Relaxed structures from a DFT study of these cases:
- Ni on V's site in VSi2 (P6222)
- Ni on Si's site in VSi2 (P6222)

They can include metastable forms and reference structures, such as a clean host or a free molecule. Learned potentials proposed many of the starting structures, and made any amorphous part.

A periodic cell (NiSi162V80), relaxed in r2SCAN:
243
Lattice="13.5865 0 0 -6.7932 11.7662 0 0 0 18.989" pbc="T T T"
Si 1.147 0.638 1.04
Si 10.175 3.284 1.04
Si 5.634 0.641 1.057
Si 10.122 0.614 1.055
Ni -1.132 1.961 1.055
V 3.4 1.966 1.06
V 7.922 1.956 1.06
Si 1.2 3.308 1.055
Si 5.689 3.281 1.057
Si -1.138 4.596 1.07
Si 3.382 4.567 1.055
Si 7.896 4.56 1.053
V -3.386 5.864 1.055
V 1.138 5.884 1.05
V 5.665 5.885 1.055
Si -1.104 7.208 1.057
Si 3.422 7.208 1.053
Si 7.95 7.205 1.055
Si -3.421 8.484 1.055
Si 1.107 8.481 1.053
Si 5.633 8.48 1.057
V -5.672 9.824 1.055
V -1.136 9.803 1.055
V 3.391 9.805 1.05
Si -3.367 11.128 1.053
Si 1.147 11.121 1.055
Si 5.667 11.092 1.07
V 2.244 0.021 3.153
V 11.329 0.003 3.161
Si -0.015 1.307 3.186
Si 4.529 1.281 3.165
Si 9.069 1.281 3.167
Si 2.253 2.641 3.167
Si 6.793 2.641 3.165
Si 11.337 2.615 3.186
V -0.007 3.919 3.161
V 4.532 3.925 3.166
V 9.078 3.901 3.153
Si -2.262 5.191 3.17
Si 2.263 5.203 3.165
Si 6.796 5.197 3.166
Si 0.001 6.559 3.165
Si 4.53 6.569 3.164
Si 9.059 6.566 3.163
V -2.266 7.846 3.165
V 2.264 7.844 3.163
V 6.795 7.842 3.165
Si -4.53 9.122 3.163
Si -0.001 9.12 3.164
Si 4.528 9.129 3.165
Si -2.268 10.491 3.166
Si 2.266 10.486 3.165
Si 6.791 10.497 3.17
V -0.003 11.764 3.166
Si 3.417 0.64 5.274
Si 7.951 0.637 5.276
Si 12.477 0.639 5.286
V 1.133 1.96 5.291
V 5.661 1.961 5.275
V 10.189 1.962 5.291
Si -1.155 3.283 5.286
Si 3.371 3.285 5.276
Si 7.905 3.282 5.274
Si 1.157 4.554 5.276
Si 5.69 4.56 5.275
Si 10.217 4.553 5.278
V -1.132 5.879 5.275
V 3.397 5.883 5.273
V 7.928 5.882 5.273
Si -3.422 7.204 5.273
Si 1.107 7.205 5.275
Si 5.637 7.206 5.273
Si -1.109 8.482 5.273
Si 3.422 8.483 5.275
Si 7.951 8.484 5.273
V -3.399 9.806 5.273
V 1.132 9.805 5.273
V 5.661 9.809 5.275
Si -5.688 11.135 5.278
Si -1.161 11.128 5.275
Si 3.372 11.134 5.276
Si 1.106 0.637 7.39
Si 5.634 0.639 7.385
Si 10.161 0.638 7.389
V -1.132 1.961 7.394
V 3.397 1.961 7.387
V 7.925 1.961 7.387
Si 1.161 3.284 7.389
Si 5.688 3.283 7.385
Si 10.216 3.285 7.39
Si -1.157 4.562 7.388
Si 3.371 4.561 7.385
Si 7.9 4.56 7.384
V -3.396 5.884 7.384
V 1.133 5.884 7.385
V 5.662 5.884 7.383
Si -1.107 7.205 7.384
Si 3.422 7.205 7.384
Si 7.952 7.205 7.383
Si -3.423 8.483 7.383
Si 1.106 8.483 7.384
Si 5.636 8.483 7.384
V -1.133 9.805 7.383
V 3.396 9.805 7.385
V 7.925 9.804 7.384
Si -3.372 11.128 7.384
Si 1.158 11.127 7.385
Si 5.686 11.127 7.388
V 2.265 0 9.496
V 6.793 0 9.494
V 11.322 0 9.494
Si 0.002 1.277 9.497
Si 4.529 1.277 9.495
Si 9.056 1.278 9.496
Si 2.266 2.644 9.496
Si 6.793 2.645 9.495
Si 11.32 2.645 9.497
V 0 3.922 9.494
V 4.529 3.922 9.494
V 9.057 3.922 9.496
Si -2.265 5.201 9.495
Si 2.265 5.2 9.494
Si 6.794 5.2 9.494
Si 0 6.568 9.494
Si 4.529 6.567 9.494
Si 9.058 6.567 9.494
V -2.265 7.845 9.494
V 2.264 7.844 9.494
V 6.794 7.844 9.494
Si -4.529 9.121 9.494
Si 0 9.122 9.494
Si 4.529 9.121 9.494
Si -2.265 10.488 9.494
Si 2.263 10.488 9.494
Si 6.794 10.487 9.495
Si 3.423 0.638 11.605
Si 7.95 0.638 11.605
Si 12.48 0.637 11.602
V 1.132 1.961 11.604
V 5.661 1.961 11.605
V 10.19 1.961 11.604
Si -1.158 3.285 11.602
Si 3.372 3.284 11.605
Si 7.899 3.284 11.605
Si 1.159 4.562 11.603
Si 5.687 4.561 11.605
Si 10.215 4.562 11.604
V -1.132 5.884 11.603
V 3.397 5.883 11.605
V 7.925 5.884 11.605
Si -3.423 7.206 11.605
Si 1.107 7.206 11.604
Si 5.636 7.206 11.605
Si -1.107 8.483 11.605
Si 3.422 8.482 11.604
Si 7.952 8.483 11.605
V -3.396 9.805 11.605
V 1.132 9.805 11.605
V 5.661 9.804 11.603
Si -5.686 11.126 11.604
Si -1.158 11.127 11.605
Si 3.37 11.126 11.603
Si 1.108 0.639 13.711
Si 5.635 0.639 13.715
Si 10.162 0.637 13.71
V -1.132 1.961 13.705
V 3.397 1.961 13.714
V 7.925 1.961 13.714
Si 1.16 3.285 13.71
Si 5.687 3.283 13.715
Si 10.215 3.283 13.711
Si -1.16 4.561 13.709
Si 3.371 4.561 13.714
Si 7.9 4.561 13.715
V 1.133 5.883 13.712
V 5.662 5.884 13.716
V 10.189 5.883 13.715
Si -1.106 7.204 13.715
Si 3.423 7.207 13.714
Si 7.951 7.206 13.716
Si -3.423 8.482 13.716
Si 1.106 8.482 13.714
Si 5.635 8.484 13.715
V -5.66 9.805 13.715
V -1.133 9.805 13.716
V 3.396 9.805 13.712
Si -3.372 11.127 13.715
Si 1.157 11.127 13.714
Si 5.689 11.127 13.709
V 2.261 0.002 15.824
V 6.793 0 15.826
Si 0.001 1.28 15.813
Si 4.529 1.278 15.824
Si 9.064 1.275 15.822
Si 2.258 2.647 15.822
Si 6.793 2.644 15.824
Si 11.321 2.642 15.813
V 0 3.924 15.808
V 4.529 3.922 15.826
V 9.061 3.92 15.824
Si -2.258 5.195 15.821
Si 2.266 5.199 15.823
Si 6.795 5.201 15.826
Si -0.002 6.561 15.825
Si 4.53 6.57 15.824
Si 9.059 6.566 15.826
V -2.265 7.841 15.825
V 2.264 7.844 15.824
V 6.794 7.847 15.825
Si -4.53 9.123 15.826
Si -0.001 9.119 15.824
Si 4.53 9.127 15.825
Si -2.266 10.487 15.826
Si 2.262 10.489 15.823
Si 6.787 10.494 15.821
V 4.529 11.765 15.808
Si 3.416 0.643 17.934
Si 7.949 0.642 17.934
Si 12.462 0.666 17.913
V 1.126 1.956 17.938
V 5.661 1.961 17.936
V 10.196 1.966 17.938
Si -1.14 3.256 17.913
Si 3.373 3.28 17.934
Si 7.906 3.279 17.934
Si 1.149 4.553 17.932
Si 5.689 4.561 17.935
Si 10.222 4.554 17.929
V -1.124 5.855 17.946
V 3.4 5.885 17.933
V 7.925 5.886 17.934
Si -3.423 7.204 17.936
Si 1.109 7.204 17.934
Si 5.635 7.209 17.933
Si -1.106 8.479 17.933
Si 3.419 8.484 17.934
Si 7.951 8.484 17.936
V -3.396 9.803 17.934
V 1.128 9.804 17.933
V 5.653 9.833 17.946
Si -5.693 11.134 17.929
Si -1.16 11.128 17.935
Si 3.379 11.136 17.932

A periodic cell (NiSi161V81), relaxed in r2SCAN:
243
Lattice="13.5865 0 0 -6.7932 11.7662 0 0 0 18.989" pbc="T T T"
V 3.423 1.96 0.984
Si 5.694 3.284 1.045
Si -3.367 11.131 1.045
Si 5.62 0.646 1.078
Si 10.164 0.639 1.055
Si 1.133 0.654 1.063
V 7.925 1.961 1.056
V 12.45 1.953 1.055
Si 1.199 3.251 1.149
Si 10.219 3.283 1.059
Si 3.375 4.55 1.057
Si -1.145 4.553 1.058
Si 7.904 4.562 1.055
V 1.139 5.886 1.067
V 5.665 5.884 1.057
V 10.189 5.883 1.052
Si -1.104 7.204 1.06
Si 3.421 7.202 1.059
Si 7.954 7.205 1.056
Si -3.417 8.482 1.055
Si 1.108 8.485 1.056
Si 5.636 8.485 1.057
V -5.658 9.803 1.061
V -1.128 9.806 1.057
V 3.399 9.807 1.057
Si 1.154 11.129 1.056
Si 5.693 11.132 1.06
V 4.573 3.955 3.145
V 6.794 0.004 3.167
V 11.321 0.004 3.163
Si 9.058 1.282 3.165
Si 0.127 1.365 3.155
Si 4.402 1.365 3.174
Ni 2.264 2.606 3.165
Si 6.779 2.638 3.162
Si 11.336 2.638 3.168
V 9.058 3.921 3.165
V -0.045 3.955 3.184
Si 2.264 5.044 3.165
Si -2.272 5.2 3.161
Si 6.801 5.2 3.169
Si 0.012 6.562 3.17
Si 4.517 6.562 3.16
Si 9.058 6.563 3.165
V -2.264 7.846 3.167
V 2.264 7.843 3.165
V 6.792 7.846 3.163
Si -4.529 9.109 3.165
Si -0.001 9.123 3.166
Si 4.53 9.123 3.164
Si -2.266 10.512 3.162
Si 2.264 10.494 3.165
Si 6.795 10.512 3.168
V -4.529 11.701 3.165
Si 3.33 3.251 5.181
Si 7.952 0.639 5.274
Si 12.495 0.646 5.251
Si 3.396 0.654 5.267
V 1.106 1.96 5.346
V 5.665 1.953 5.275
V 10.191 1.961 5.274
Si -1.165 3.284 5.285
Si 7.896 3.283 5.27
Si 1.153 4.55 5.272
Si 5.674 4.553 5.272
Si 10.211 4.562 5.275
V -1.136 5.884 5.273
V 3.39 5.886 5.263
V 7.927 5.883 5.278
Si -3.425 7.205 5.274
Si 1.108 7.202 5.271
Si 5.633 7.204 5.269
Si -1.107 8.485 5.272
Si 3.421 8.485 5.274
Si 7.945 8.482 5.275
V -3.4 9.803 5.268
V 1.13 9.807 5.272
V 5.657 9.806 5.273
Si -5.691 11.131 5.284
Si -1.164 11.132 5.27
Si 3.375 11.129 5.274
Si 1.105 0.629 7.405
Si 5.632 0.638 7.382
Si 10.164 0.638 7.383
V -1.125 1.962 7.385
V 3.387 1.963 7.376
V 7.925 1.96 7.384
Si 1.161 3.296 7.399
Si 5.681 3.281 7.379
Si 10.216 3.284 7.384
Si 3.372 4.54 7.351
Si -1.158 4.565 7.387
Si 7.897 4.558 7.383
V 1.131 5.888 7.385
V 5.657 5.88 7.38
V 10.187 5.884 7.385
Si -1.108 7.208 7.385
Si 3.418 7.2 7.383
Si 7.949 7.205 7.385
Si -3.423 8.485 7.384
Si 1.105 8.483 7.382
Si 5.634 8.482 7.382
V -1.133 9.806 7.383
V 3.396 9.805 7.384
V 7.923 9.802 7.386
Si -3.371 11.131 7.379
Si 1.157 11.127 7.383
Si 5.681 11.131 7.379
V 2.266 -0.001 9.498
V 6.792 0.001 9.492
V 11.32 -0.001 9.496
Si -0.003 1.28 9.5
Si 4.528 1.279 9.492
Si 9.057 1.278 9.493
Si 2.266 2.644 9.498
Si 6.791 2.646 9.491
Si 11.32 2.645 9.496
V -0.003 3.923 9.498
V 4.528 3.923 9.491
V 9.057 3.922 9.494
Si -2.266 5.201 9.496
Si 2.272 5.198 9.484
Si 6.792 5.2 9.492
Si 0 6.567 9.495
Si 4.528 6.565 9.492
Si 9.056 6.567 9.494
V -2.266 7.845 9.495
V 2.263 7.844 9.493
V 6.792 7.844 9.494
Si -4.529 9.121 9.495
Si -0.001 9.122 9.494
Si 4.528 9.121 9.493
Si -2.267 10.489 9.493
Si 2.264 10.489 9.494
Si 6.789 10.488 9.493
Si 3.424 0.639 11.605
Si 7.95 0.639 11.603
Si 12.478 0.638 11.607
V 1.132 1.961 11.606
V 5.661 1.961 11.603
V 10.189 1.961 11.605
Si -1.159 3.284 11.607
Si 3.372 3.286 11.605
Si 7.898 3.283 11.603
Si 1.16 4.563 11.601
Si 5.686 4.561 11.602
Si 10.215 4.561 11.605
V -1.133 5.883 11.606
V 3.396 5.884 11.604
V 7.924 5.883 11.604
Si -3.423 7.205 11.605
Si 1.106 7.206 11.604
Si 5.634 7.205 11.603
Si -1.106 8.482 11.604
Si 3.422 8.483 11.604
Si 7.951 8.482 11.604
V -3.397 9.805 11.605
V 1.132 9.805 11.604
V 5.66 9.805 11.605
Si -5.688 11.127 11.605
Si -1.158 11.127 11.602
Si 3.369 11.127 11.605
Si 1.105 0.639 13.714
Si 5.637 0.638 13.712
Si 10.165 0.639 13.715
V -1.132 1.961 13.716
V 3.397 1.961 13.713
V 7.926 1.961 13.714
Si 1.157 3.286 13.714
Si 5.688 3.284 13.712
Si 10.217 3.283 13.716
Si -1.157 4.561 13.716
Si 3.369 4.563 13.717
Si 7.901 4.561 13.713
V -3.396 5.883 13.715
V 1.132 5.884 13.715
V 5.661 5.883 13.713
Si -1.105 7.205 13.716
Si 3.422 7.206 13.714
Si 7.952 7.205 13.714
Si -3.422 8.482 13.715
Si 1.107 8.483 13.715
Si 5.635 8.482 13.714
V -5.66 9.805 13.714
V -1.131 9.805 13.714
V 3.397 9.805 13.714
Si -3.369 11.127 13.714
Si 1.159 11.127 13.714
Si 5.687 11.127 13.716
V 2.263 -0.001 15.82
V 6.795 -0.001 15.823
V 11.324 0.001 15.826
Si 0.001 1.279 15.827
Si 4.531 1.28 15.818
Si 9.058 1.278 15.825
Si 2.263 2.644 15.821
Si 6.796 2.645 15.822
Si 11.325 2.646 15.828
V 0.001 3.923 15.828
V 4.532 3.923 15.82
V 9.058 3.922 15.825
Si -2.263 5.2 15.826
Si 2.257 5.198 15.834
Si 6.795 5.201 15.823
Si 0.001 6.565 15.827
Si 4.529 6.567 15.823
Si 9.059 6.567 15.824
V -2.263 7.844 15.825
V 2.266 7.844 15.825
V 6.794 7.845 15.823
Si -4.528 9.121 15.824
Si 0.001 9.121 15.825
Si 4.53 9.122 15.825
Si -2.26 10.488 15.825
Si 2.265 10.489 15.825
Si 6.795 10.489 15.826
Si 3.424 0.629 17.914
Si 7.952 0.638 17.935
Si 12.483 0.638 17.937
V 1.142 1.963 17.942
V 5.654 1.962 17.933
V 10.191 1.96 17.935
Si -1.152 3.281 17.939
Si 3.367 3.296 17.92
Si 7.9 3.284 17.934
Si 5.687 4.565 17.932
Si 10.218 4.558 17.936
V -1.129 5.88 17.939
V 3.398 5.888 17.934
V 7.928 5.884 17.933
Si -3.42 7.205 17.934
Si 1.111 7.2 17.936
Si 5.637 7.208 17.934
Si -1.106 8.482 17.936
Si 3.424 8.483 17.937
Si 7.952 8.485 17.935
V -3.394 9.802 17.933
V 1.132 9.805 17.935
V 5.662 9.806 17.935
Si -5.686 11.131 17.94
Si -1.152 11.131 17.939
Si 3.371 11.127 17.935
Si 1.157 4.54 17.968
